Relaxed structures: amorphous Nb0.7Mg0.3O2.05 on GaN

The learned potential PET-MAD made the insulator by melting and quenching. DFT then relaxed each cell, the stacks only partly.

A periodic stack with two interfaces, and hydrogen caps where the channel is cut (Ga120H18Mg11N120Nb26O85), relaxed in r2SCAN:
380
Lattice="9.5674 5.5237 0 -9.5674 5.5237 0 0 0 49.7846" pbc="T T T"
Ga 1.572 2.739 0.027
Ga -0.023 0.029 0.13
Ga -1.628 2.761 0.069
Ga 3.193 5.507 0.09
N 3.171 1.837 0.649
N -4.797 4.591 0.634
N -1.622 4.634 0.61
N 1.584 4.591 0.637
N 4.804 4.591 0.631
N 0.007 7.343 0.571
N 6.358 7.347 0.626
N -3.172 7.382 0.589
N 1.596 10.114 0.613
N -0.029 1.87 0.712
N 3.21 7.359 0.673
N -1.579 10.102 0.704
Ga -0.004 1.849 2.63
Ga 3.187 1.841 2.589
Ga -7.966 4.599 2.581
Ga -4.784 4.602 2.577
Ga -1.601 4.615 2.569
Ga 1.588 4.601 2.59
Ga 4.793 4.599 2.584
Ga -3.183 7.368 2.556
Ga -0.002 7.362 2.555
Ga 3.196 7.369 2.603
Ga 6.372 7.36 2.583
Ga -1.597 10.118 2.611
N 0 0 3.237
N -4.784 2.762 3.237
N -1.595 2.762 3.237
N 1.595 2.762 3.237
N 4.784 2.762 3.237
N -6.378 5.524 3.237
N -3.189 5.524 3.237
N 0 5.524 3.237
N 3.189 5.524 3.237
N 6.378 5.524 3.237
N -1.595 8.286 3.237
N 1.595 8.286 3.237
Ga 0 0 5.194
Ga -4.784 2.762 5.194
Ga -1.595 2.762 5.194
Ga 1.595 2.762 5.194
Ga 4.784 2.762 5.194
Ga -6.378 5.524 5.194
Ga -3.189 5.524 5.194
Ga 0 5.524 5.194
Ga 3.189 5.524 5.194
Ga 6.378 5.524 5.194
Ga -1.595 8.286 5.194
Ga 1.595 8.286 5.194
N -3.189 1.841 5.835
N 0 1.841 5.835
N 3.189 1.841 5.835
N -7.973 4.603 5.835
N -4.784 4.603 5.835
N -1.595 4.603 5.835
N 1.595 4.603 5.835
N 4.784 4.603 5.835
N 7.973 4.603 5.835
N -3.189 7.365 5.835
N 0 7.365 5.835
N 3.189 7.365 5.835
Ga -3.189 1.841 7.792
Ga 0 1.841 7.792
Ga 3.189 1.841 7.792
Ga -7.973 4.603 7.792
Ga -4.784 4.603 7.792
Ga -1.595 4.603 7.792
Ga 1.595 4.603 7.792
Ga 4.784 4.603 7.792
Ga 7.973 4.603 7.792
Ga -3.189 7.365 7.792
Ga 0 7.365 7.792
Ga 3.189 7.365 7.792
N 0 0 8.432
N -4.784 2.762 8.432
N -1.595 2.762 8.432
N 1.595 2.762 8.432
N 4.784 2.762 8.432
N -6.378 5.524 8.432
N -3.189 5.524 8.432
N 0 5.524 8.432
N 3.189 5.524 8.432
N 6.378 5.524 8.432
N -1.595 8.286 8.432
N 1.595 8.286 8.432
Ga 0 0 10.389
Ga -4.784 2.762 10.389
Ga -1.595 2.762 10.389
Ga 1.595 2.762 10.389
Ga 4.784 2.762 10.389
Ga -6.378 5.524 10.389
Ga -3.189 5.524 10.389
Ga 0 5.524 10.389
Ga 3.189 5.524 10.389
Ga 6.378 5.524 10.389
Ga -1.595 8.286 10.389
Ga 1.595 8.286 10.389
N -3.189 1.841 11.029
N 0 1.841 11.029
N 3.189 1.841 11.029
N -7.973 4.603 11.029
N -4.784 4.603 11.029
N -1.595 4.603 11.029
N 1.595 4.603 11.029
N 4.784 4.603 11.029
N 7.973 4.603 11.029
N -3.189 7.365 11.029
N 0 7.365 11.029
N 3.189 7.365 11.029
H -3.189 1.841 12.049
H 0 1.841 12.049
H 3.189 1.841 12.049
H -7.973 4.603 12.049
H -1.595 4.603 12.049
H 4.784 4.603 12.049
H -3.189 7.365 12.049
H 0 7.365 12.049
H 3.189 7.365 12.049
H -3.189 1.841 16.009
H 0 1.841 16.009
H 3.189 1.841 16.009
H -7.973 4.603 16.009
H -1.595 4.603 16.009
H 4.784 4.603 16.009
H -3.189 7.365 16.009
H 0 7.365 16.009
H 3.189 7.365 16.009
N -3.189 1.841 17.029
N 0 1.841 17.029
N 3.189 1.841 17.029
N -7.973 4.603 17.029
N -4.784 4.603 17.029
N -1.595 4.603 17.029
N 1.595 4.603 17.029
N 4.784 4.603 17.029
N 7.973 4.603 17.029
N -3.189 7.365 17.029
N 0 7.365 17.029
N 3.189 7.365 17.029
Ga 0 0 17.669
Ga -4.784 2.762 17.669
Ga -1.595 2.762 17.669
Ga 1.595 2.762 17.669
Ga 4.784 2.762 17.669
Ga -6.378 5.524 17.669
Ga -3.189 5.524 17.669
Ga 0 5.524 17.669
Ga 3.189 5.524 17.669
Ga 6.378 5.524 17.669
Ga -1.595 8.286 17.669
Ga 1.595 8.286 17.669
N 0 0 19.626
N -4.784 2.762 19.626
N -1.595 2.762 19.626
N 1.595 2.762 19.626
N 4.784 2.762 19.626
N -6.378 5.524 19.626
N -3.189 5.524 19.626
N 0 5.524 19.626
N 3.189 5.524 19.626
N 6.378 5.524 19.626
N -1.595 8.286 19.626
N 1.595 8.286 19.626
Ga -3.189 1.841 20.266
Ga 0 1.841 20.266
Ga 3.189 1.841 20.266
Ga -7.973 4.603 20.266
Ga -4.784 4.603 20.266
Ga -1.595 4.603 20.266
Ga 1.595 4.603 20.266
Ga 4.784 4.603 20.266
Ga 7.973 4.603 20.266
Ga -3.189 7.365 20.266
Ga 0 7.365 20.266
Ga 3.189 7.365 20.266
N -3.189 1.841 22.223
N 0 1.841 22.223
N 3.189 1.841 22.223
N -7.973 4.603 22.223
N -4.784 4.603 22.223
N -1.595 4.603 22.223
N 1.595 4.603 22.223
N 4.784 4.603 22.223
N 7.973 4.603 22.223
N -3.189 7.365 22.223
N 0 7.365 22.223
N 3.189 7.365 22.223
Ga 0 0 22.863
Ga -4.784 2.762 22.863
Ga -1.595 2.762 22.863
Ga 1.595 2.762 22.863
Ga 4.784 2.762 22.863
Ga -6.378 5.524 22.863
Ga -3.189 5.524 22.863
Ga 0 5.524 22.863
Ga 3.189 5.524 22.863
Ga 6.378 5.524 22.863
Ga -1.595 8.286 22.863
Ga 1.595 8.286 22.863
N 0 0 24.82
N -4.784 2.762 24.82
N -1.595 2.762 24.82
N 1.595 2.762 24.82
N 4.784 2.762 24.82
N -6.378 5.524 24.82
N -3.189 5.524 24.82
N 0 5.524 24.82
N 3.189 5.524 24.82
N 6.378 5.524 24.82
N -1.595 8.286 24.82
N 1.595 8.286 24.82
Ga -1.582 4.602 25.423
Ga 1.595 4.616 25.443
Ga -6.374 7.36 25.445
Ga -3.191 7.373 25.445
Ga 0.002 1.832 25.47
Ga -7.976 4.609 25.475
Ga -4.797 4.611 25.488
Ga 4.781 4.602 25.499
Ga 0.003 7.366 25.496
Ga 3.191 7.368 25.477
Ga 6.377 7.359 25.455
Ga -1.594 10.125 25.467
N -1.559 4.594 27.338
N 0.017 1.819 27.45
N 3.186 1.845 27.373
N -7.987 4.623 27.412
N 1.598 4.648 27.362
N 6.38 7.34 27.392
N -3.198 7.377 27.387
N 3.214 7.39 27.439
N -1.601 10.105 27.406
N -4.809 4.648 27.487
N 4.773 4.592 27.503
N 0.013 7.372 27.495
Ga 1.612 2.806 27.938
Ga -3.133 5.531 27.935
Ga -1.589 2.754 27.987
Ga -4.754 2.768 28.058
Ga -0.003 5.504 28.072
Ga 6.395 5.517 28.081
Ga -6.444 5.577 28.126
Ga 3.174 5.551 28.094
Ga -4.812 8.249 28.062
Ga -1.611 8.277 28.064
Ga 1.63 8.317 28.081
Ga -0.025 11.017 28.103
O 1.952 3.134 29.723
O -2.569 5.575 29.744
O -1.682 2.93 29.793
O -4.358 2.9 29.857
O 0.232 5.334 29.912
O 6.634 5.386 29.906
O 2.948 5.742 29.915
O -7.038 5.921 29.903
O -4.866 7.708 29.892
O -1.961 8.178 29.917
O 1.818 8.695 29.879
O -0.242 10.707 29.934
Nb -3.043 3.824 30.745
Nb -3.322 7.159 30.88
Nb 1.665 4.906 30.971
O -4.519 5.354 31.009
Nb 2.558 1.971 31.182
Nb 7.71 4.609 31.196
Nb 1.364 9.963 31.15
O 3.484 3.794 31.693
O 1.206 0.812 31.946
O -3.265 8.901 31.947
O -0.138 9.256 31.888
O 1.173 3.213 32.036
O -1.691 3.47 32.221
Mg -0.371 1.965 32.44
O -4.012 3.467 32.526
O -6.758 4.3 32.545
O 7.818 5.906 32.533
O -2.829 6.301 32.537
O -5.652 6.998 32.57
O 1.239 5.636 32.729
Nb -5.101 5.097 32.833
Nb 4.481 3.699 33.35
O 5.096 5.319 33.678
Nb -2.495 3.773 33.961
O -1.073 8.147 34.036
O -0.247 3.01 34.237
Nb 1.033 4.347 34.166
O 2.793 3.683 34.371
Mg 6.848 5.87 34.41
Nb -2.354 7.087 34.401
O -4.09 4.993 34.457
O -4.005 8.13 34.489
O -1.412 5.276 34.724
O -2.793 2.273 34.828
O 1.099 5.135 35.88
O 7.095 4.759 35.964
O -2.28 7.221 36.373
Mg -0.786 5.754 36.595
O 4.503 3.812 36.927
Mg 2.8 4.701 36.96
Nb -3.249 8.975 36.956
O -1.153 4.681 38.086
O -2.666 9.081 38.65
O 2.375 5.541 38.657
O 1.088 3.136 39.456
Nb -0.658 3.895 39.644
Nb 2.168 4.603 40.188
O -1.954 2.856 40.305
O 3.82 3.825 40.419
Mg -2.186 8.972 40.545
O 0.185 5.144 40.802
O 5.379 6.12 41.065
O -1.244 7.336 41.106
O 8.147 5.139 41.27
Mg -3.268 2.26 41.555
O 2.648 5.432 41.934
O -3.691 8.659 41.853
Nb 4.682 4.773 42
O -4.541 3.448 42.343
Nb -0.895 6.348 42.554
O -1.477 4.498 42.813
Nb 8.378 5.453 43.015
O -4.877 6.127 43.127
O 0.087 1.446 43.181
O -2.334 1.92 43.374
O 3.829 3.299 43.362
O 6.337 4.996 43.382
O 0.994 4.064 43.548
O 0.716 6.786 43.544
O -0.357 9.478 43.51
O 4.177 6.028 43.648
O -2.23 7.072 43.626
Nb -4.122 7.727 43.556
Nb -0.714 3.08 43.912
Nb -5.058 4.254 43.859
O -6.808 4.027 44.013
Nb 2.269 5.573 43.998
Mg 2.245 2.656 44.5
Mg 1.092 8.721 44.615
Nb 5.891 6.432 44.707
O -4.285 2.734 45.084
O 7.561 5.716 45.431
O 2.412 7.135 45.366
O 0.484 2.448 45.523
O -1.54 3.829 45.542
O 2.619 4.475 45.465
O -4.333 5.212 45.546
O -4.239 8.064 45.473
O -6.576 6.835 45.715
O 0.448 9.989 46.051
O 4.909 5.895 46.178
Mg -3.372 3.85 46.709
Mg 4.251 4.112 46.665
Mg -8.092 6.132 46.814
Nb -5.01 6.545 46.754
Nb 3.361 7.155 47.037
Nb -1.213 10.198 46.992
Nb -0.194 3.526 47.055
O 0.056 5.179 47.865
O -3.586 5.555 47.908
O -6.4 5.686 47.923
O -4.952 8.176 47.944
O 4.767 8.235 47.859
O -1.322 8.542 47.876
O 1.217 2.615 47.986
O -1.718 2.924 47.983
O 6.8 5.3 47.998
O 3.266 5.535 48.016
O 2.023 8.003 47.983
O -0.095 0.25 48.091
Ga -3.231 5.543 49.709
Ga 0 5.504 49.72
Ga -1.577 8.308 49.705
Ga -4.783 2.763 49.761
Ga -6.375 5.521 49.755
Ga 6.418 5.495 49.756
Ga -4.797 8.276 49.776
Ga 1.616 8.265 49.776

A periodic stack with two interfaces, and hydrogen caps where the channel is cut (Ga120H18Mg11N120Nb26O85), relaxed in r2SCAN:
380
Lattice="9.5674 5.5237 0 -9.5674 5.5237 0 0 0 48.7985" pbc="T T T"
Ga 1.613 2.751 0.039
Ga 3.198 5.544 0.032
Ga -6.345 5.567 0.001
Ga -3.189 5.552 0.105
Ga 1.641 8.268 0.065
N -3.163 1.826 0.623
N -7.94 4.608 0.609
N -1.583 4.576 0.617
N 1.588 4.609 0.614
N -3.171 7.422 0.636
N 0.006 7.367 0.614
N -1.596 10.123 0.566
N 0.03 1.815 0.671
N 3.215 1.869 0.665
N -4.78 4.637 0.681
N 4.784 4.61 0.661
N 3.246 7.378 0.666
Ga 0.002 1.837 2.602
Ga 3.197 1.846 2.599
Ga -7.966 4.609 2.583
Ga -4.788 4.605 2.609
Ga -1.591 4.594 2.587
Ga 1.593 4.604 2.587
Ga 4.786 4.602 2.595
Ga 7.969 4.601 2.559
Ga -3.189 7.384 2.586
Ga -0.006 7.366 2.58
Ga 3.203 7.367 2.602
Ga 6.381 7.362 2.576
N 0 0 3.237
N -4.784 2.762 3.237
N -1.595 2.762 3.237
N 1.595 2.762 3.237
N 4.784 2.762 3.237
N -6.378 5.524 3.237
N -3.189 5.524 3.237
N 0 5.524 3.237
N 3.189 5.524 3.237
N 6.378 5.524 3.237
N -1.595 8.286 3.237
N 1.595 8.286 3.237
Ga 0 0 5.194
Ga -4.784 2.762 5.194
Ga -1.595 2.762 5.194
Ga 1.595 2.762 5.194
Ga 4.784 2.762 5.194
Ga -6.378 5.524 5.194
Ga -3.189 5.524 5.194
Ga 0 5.524 5.194
Ga 3.189 5.524 5.194
Ga 6.378 5.524 5.194
Ga -1.595 8.286 5.194
Ga 1.595 8.286 5.194
N -3.189 1.841 5.834
N 0 1.841 5.834
N 3.189 1.841 5.834
N -7.973 4.603 5.834
N -4.784 4.603 5.834
N -1.595 4.603 5.834
N 1.595 4.603 5.834
N 4.784 4.603 5.834
N 7.973 4.603 5.834
N -3.189 7.365 5.834
N 0 7.365 5.834
N 3.189 7.365 5.834
Ga -3.189 1.841 7.792
Ga 0 1.841 7.792
Ga 3.189 1.841 7.792
Ga -7.973 4.603 7.792
Ga -4.784 4.603 7.792
Ga -1.595 4.603 7.792
Ga 1.595 4.603 7.792
Ga 4.784 4.603 7.792
Ga 7.973 4.603 7.792
Ga -3.189 7.365 7.792
Ga 0 7.365 7.792
Ga 3.189 7.365 7.792
N 0 0 8.432
N -4.784 2.762 8.432
N -1.595 2.762 8.432
N 1.595 2.762 8.432
N 4.784 2.762 8.432
N -6.378 5.524 8.432
N -3.189 5.524 8.432
N 0 5.524 8.432
N 3.189 5.524 8.432
N 6.378 5.524 8.432
N -1.595 8.286 8.432
N 1.595 8.286 8.432
Ga 0 0 10.389
Ga -4.784 2.762 10.389
Ga -1.595 2.762 10.389
Ga 1.595 2.762 10.389
Ga 4.784 2.762 10.389
Ga -6.378 5.524 10.389
Ga -3.189 5.524 10.389
Ga 0 5.524 10.389
Ga 3.189 5.524 10.389
Ga 6.378 5.524 10.389
Ga -1.595 8.286 10.389
Ga 1.595 8.286 10.389
N -3.189 1.841 11.029
N 0 1.841 11.029
N 3.189 1.841 11.029
N -7.973 4.603 11.029
N -4.784 4.603 11.029
N -1.595 4.603 11.029
N 1.595 4.603 11.029
N 4.784 4.603 11.029
N 7.973 4.603 11.029
N -3.189 7.365 11.029
N 0 7.365 11.029
N 3.189 7.365 11.029
H -3.189 1.841 12.049
H 0 1.841 12.049
H 3.189 1.841 12.049
H -7.973 4.603 12.049
H -1.595 4.603 12.049
H 4.784 4.603 12.049
H -3.189 7.365 12.049
H 0 7.365 12.049
H 3.189 7.365 12.049
H -3.189 1.841 16.009
H 0 1.841 16.009
H 3.189 1.841 16.009
H -7.973 4.603 16.009
H -1.595 4.603 16.009
H 4.784 4.603 16.009
H -3.189 7.365 16.009
H 0 7.365 16.009
H 3.189 7.365 16.009
N -3.189 1.841 17.029
N 0 1.841 17.029
N 3.189 1.841 17.029
N -7.973 4.603 17.029
N -4.784 4.603 17.029
N -1.595 4.603 17.029
N 1.595 4.603 17.029
N 4.784 4.603 17.029
N 7.973 4.603 17.029
N -3.189 7.365 17.029
N 0 7.365 17.029
N 3.189 7.365 17.029
Ga 0 0 17.669
Ga -4.784 2.762 17.669
Ga -1.595 2.762 17.669
Ga 1.595 2.762 17.669
Ga 4.784 2.762 17.669
Ga -6.378 5.524 17.669
Ga -3.189 5.524 17.669
Ga 0 5.524 17.669
Ga 3.189 5.524 17.669
Ga 6.378 5.524 17.669
Ga -1.595 8.286 17.669
Ga 1.595 8.286 17.669
N 0 0 19.626
N -4.784 2.762 19.626
N -1.595 2.762 19.626
N 1.595 2.762 19.626
N 4.784 2.762 19.626
N -6.378 5.524 19.626
N -3.189 5.524 19.626
N 0 5.524 19.626
N 3.189 5.524 19.626
N 6.378 5.524 19.626
N -1.595 8.286 19.626
N 1.595 8.286 19.626
Ga -3.189 1.841 20.266
Ga 0 1.841 20.266
Ga 3.189 1.841 20.266
Ga -7.973 4.603 20.266
Ga -4.784 4.603 20.266
Ga -1.595 4.603 20.266
Ga 1.595 4.603 20.266
Ga 4.784 4.603 20.266
Ga 7.973 4.603 20.266
Ga -3.189 7.365 20.266
Ga 0 7.365 20.266
Ga 3.189 7.365 20.266
N -3.189 1.841 22.223
N 0 1.841 22.223
N 3.189 1.841 22.223
N -7.973 4.603 22.223
N -4.784 4.603 22.223
N -1.595 4.603 22.223
N 1.595 4.603 22.223
N 4.784 4.603 22.223
N 7.973 4.603 22.223
N -3.189 7.365 22.223
N 0 7.365 22.223
N 3.189 7.365 22.223
Ga 0 0 22.863
Ga -4.784 2.762 22.863
Ga -1.595 2.762 22.863
Ga 1.595 2.762 22.863
Ga 4.784 2.762 22.863
Ga -6.378 5.524 22.863
Ga -3.189 5.524 22.863
Ga 0 5.524 22.863
Ga 3.189 5.524 22.863
Ga 6.378 5.524 22.863
Ga -1.595 8.286 22.863
Ga 1.595 8.286 22.863
N 0 0 24.82
N -4.784 2.762 24.82
N -1.595 2.762 24.82
N 1.595 2.762 24.82
N 4.784 2.762 24.82
N -6.378 5.524 24.82
N -3.189 5.524 24.82
N 0 5.524 24.82
N 3.189 5.524 24.82
N 6.378 5.524 24.82
N -1.595 8.286 24.82
N 1.595 8.286 24.82
Ga -7.977 4.607 25.438
Ga 1.589 4.598 25.442
Ga 0.001 1.841 25.473
Ga 3.182 1.862 25.473
Ga -4.786 4.596 25.505
Ga -1.592 4.6 25.478
Ga 4.793 4.59 25.469
Ga -3.191 7.366 25.476
Ga 0.006 7.38 25.467
Ga 3.187 7.366 25.471
Ga 6.37 7.365 25.493
Ga -1.603 10.118 25.472
N -0.029 1.818 27.426
N 3.14 1.914 27.414
N -7.996 4.639 27.353
N -1.578 4.594 27.449
N 1.57 4.601 27.364
N 4.804 4.559 27.419
N -3.197 7.346 27.413
N 3.177 7.339 27.42
N 0.032 7.418 27.411
N -1.637 10.088 27.43
N -4.812 4.586 27.514
N 6.343 7.361 27.461
Ga 3.198 5.477 27.951
Ga -6.429 5.585 27.989
Ga 0.028 5.567 27.992
Ga -0.051 11.016 28
Ga -1.614 2.739 28.078
Ga 1.52 2.795 28.112
Ga -3.181 5.517 28.077
Ga 6.358 5.507 28.079
Ga -4.796 8.249 28.117
Ga -1.6 8.247 28.084
Ga 1.635 8.345 28.062
Ga 4.739 8.235 28.177
O 3.145 4.988 29.73
O 0.221 5.865 29.839
O -6.738 6.016 29.773
O 2.032 8.885 29.795
O -1.613 2.458 29.908
O 0.952 3.199 29.879
O 6.33 5.353 29.919
O -2.996 5.505 29.916
O -4.723 7.786 29.904
O -1.539 7.806 29.894
O -0.124 10.746 29.856
O 4.516 7.829 29.984
Nb -8.082 5.121 30.79
Nb 1.761 5.131 30.903
Nb -1.538 6.325 30.993
Nb -4.773 6.425 31.195
Nb -0.381 2.7 31.258
O -5.301 4.619 31.307
Nb 3.398 8.369 31.386
O -0.787 4.47 31.628
O 1.132 1.28 31.742
Nb 6.748 5.416 31.695
O 2.287 6.738 31.663
O -3.16 6.569 32.129
O -1.619 1.228 32.227
O 1.986 3.914 32.242
O -2.133 9.315 32.239
O 1.833 9.512 32.198
O -0.712 7.097 32.607
O -5.771 7.067 32.686
O 5.301 5.645 32.834
O 4.261 8.037 33.031
Nb 1.898 2.221 33.433
O 0.065 2.665 33.526
Nb -1.521 8.313 33.822
Mg -1.201 1.364 34.354
Nb 4.827 6.797 34.395
O -1.36 10.227 34.499
O 3.137 3.21 34.641
O -7.744 6.316 34.554
Mg -4.952 7.314 34.639
O -3.02 7.754 34.596
O 6.469 7.258 34.884
O -0.113 8.104 35.336
O 4.269 5.352 35.461
O 3.29 7.808 35.53
O 1.573 5.781 36.094
O -0.22 0.903 36.159
Nb -0.485 10.143 36.226
Nb 2.765 4.337 36.266
O -5.733 6.529 36.308
Nb 1.653 7.763 36.281
O 1.43 9.791 36.466
O 1.669 2.832 36.713
Nb -7.507 6.451 36.672
O -1.579 9.859 37.615
O 3.583 4.313 37.946
O 1.628 7.605 38.172
O -7.771 6.053 38.417
Mg -2.082 9.689 39.464
O -0.341 5.719 39.707
O 5.669 3.673 39.761
Nb 0.641 7.267 39.842
Nb 3.856 3.898 39.859
O -0.582 8.548 39.926
Mg 1.565 1.23 40.176
O 3.205 2.304 40.245
O 0.361 2.79 40.249
O 2.231 5.19 40.201
Nb 0.505 4.392 40.971
O 7.283 5.14 41.312
O -8.857 5.615 41.583
O 1.115 7.169 41.677
O 4.34 4.578 41.799
Mg 2.767 5.886 42.093
O 4.007 7.395 42.142
O -1.066 4.735 42.264
O -3.453 7.728 42.286
O -1.338 1.998 42.422
Nb 6.052 3.978 42.419
O 1.568 4.281 42.503
Nb 8.758 5.666 42.515
O -3.681 4.14 42.71
Mg -0.035 7.774 43.203
O -1.272 9.426 43.253
Nb -4.703 2.735 43.441
Mg -3.293 6.117 43.379
Nb -1.712 3.52 43.52
O 5.782 4.445 44.228
O -3.072 2.144 44.289
O -1.472 6.92 44.283
Mg 1.469 4.315 44.42
O 1.578 6.284 44.447
O -0.649 0.495 44.525
O -5.882 3.61 44.646
O 0.941 8.803 44.63
O -0.199 3.261 44.685
O -4.793 6.491 44.715
O 1.845 1.36 44.817
O 3.259 3.665 44.928
O -2.556 4.748 44.924
O 4.168 6.605 44.854
Nb 2.306 7.759 45.32
Mg -0.721 9.648 45.4
Nb -6.106 7.312 45.703
Nb 4.521 4.926 45.755
Nb 0.189 1.582 45.887
Mg -4.539 4.765 46.003
Nb -1.646 6.313 46.027
Mg -3.15 1.871 46.218
O -1.484 8.155 46.801
O 4.598 3.017 46.922
O 6.067 5.535 46.889
O -0.206 5.553 46.904
O 0.051 10.971 46.916
O -1.355 2.304 46.965
O 1.573 2.455 47.011
O -4.417 3.075 47.017
O 3.226 5.511 47.001
O -6.053 5.827 46.984
O -3.176 5.859 47.082
O 1.871 8.061 47.06
Ga -1.577 8.29 48.7
Ga -1.551 2.717 48.79
Ga -4.745 2.81 48.778
Ga 4.787 2.792 48.766
Ga -9.545 5.51 48.783
Ga 0.005 5.52 48.779
Ga 6.347 5.512 48.766
